Relaxed crystal structures

RbPb2 (Imma), relaxed in r2SCAN:
{"group": "Imma", "cell": {"a": 5.462, "b": 8.684, "c": 9.657}, "sites": [["Rb", "4e", 0, 0.25, 0.0659], ["Pb", "8h", 0, 0.0702, 0.6591]]}

MgPb (R-3m), relaxed in r2SCAN:
{"group": "R-3m", "cell": {"a": 3.576, "c": 14.087}, "sites": [["Pb", "3a", 0, 0, 0], ["Mg", "3b", 0, 0, 0.5]]}

MgPb (P-6m2), relaxed in r2SCAN:
{"group": "P-6m2", "cell": {"a": 3.558, "c": 4.818}, "sites": [["Pb", "1a", 0, 0, 0], ["Mg", "1d", "1/3", "2/3", 0.5]]}

LiInPb2 (P2/m), relaxed in r2SCAN:
{"group": "P2/m", "cell": {"a": 6.009, "b": 3.512, "c": 5.53, "beta": 113.17}, "sites": [["Li", "1a", 0, 0, 0], ["In", "1e", 0.5, 0.5, 0], ["Pb", "1f", 0, 0.5, 0.5], ["Pb", "1g", 0.5, 0, 0.5]]}

AuPb2 (I4/mcm), relaxed in PBE:
{"group": "I4/mcm", "cell": {"a": 7.465, "c": 5.808}, "sites": [["Au", "4a", 0, 0, 0.25], ["Pb", "8h", 0.1599, 0.6599, 0]]}

KPb2 (I4/mcm), relaxed in PBE:
{"group": "I4/mcm", "cell": {"a": 6.396, "c": 12.398}, "sites": [["K", "4a", 0, 0, 0.25], ["Pb", "8h", 0.184, 0.684, 0]]}

LiMgInPb3 (C2), relaxed in r2SCAN:
{"group": "C2", "cell": {"a": 6.098, "b": 10.747, "c": 5.214, "beta": 111.86}, "sites": [["In", "2a", 0, 0, 0], ["Li", "2a", 0, 0.3377, 0], ["Mg", "2a", 0, 0.6554, 0], ["Pb", "2b", 0, 0.1755, 0.5], ["Pb", "2b", 0, 0.4934, 0.5], ["Pb", "2b", 0, 0.8231, 0.5]]}

SrPb (Cmcm), relaxed in PBE:
{"group": "Cmcm", "cell": {"a": 5.122, "b": 12.415, "c": 4.708}, "sites": [["Sr", "4c", 0, 0.1335, 0.25], ["Pb", "4c", 0, 0.4153, 0.25]]}

Li2MgPb5 (C2/m), relaxed in r2SCAN:
{"group": "C2/m", "cell": {"a": 12.189, "b": 6.988, "c": 6.355, "beta": 127.74}, "sites": [["Pb", "2a", 0, 0, 0], ["Mg", "2b", 0, 0.5, 0], ["Li", "4e", 0.25, 0.25, 0], ["Pb", "2c", 0, 0, 0.5], ["Pb", "2d", 0, 0.5, 0.5], ["Pb", "4f", 0.25, 0.25, 0.5]]}

Li2MgPb5 (C2/m), relaxed in r2SCAN:
{"group": "C2/m", "cell": {"a": 12.111, "b": 6.963, "c": 5.533, "beta": 113.5}, "sites": [["Pb", "2a", 0, 0, 0], ["Mg", "2b", 0, 0.5, 0], ["Li", "4e", 0.25, 0.25, 0], ["Pb", "4i", 0.2544, 0, 0.5253], ["Pb", "4h", 0, 0.2631, 0.5]]}

NaGaPb2 (P2/m), relaxed in r2SCAN:
{"group": "P2/m", "cell": {"a": 5.946, "b": 3.478, "c": 5.581, "beta": 112.85}, "sites": [["Na", "1a", 0, 0, 0], ["Ga", "1e", 0.5, 0.5, 0], ["Pb", "1f", 0, 0.5, 0.5], ["Pb", "1g", 0.5, 0, 0.5]]}
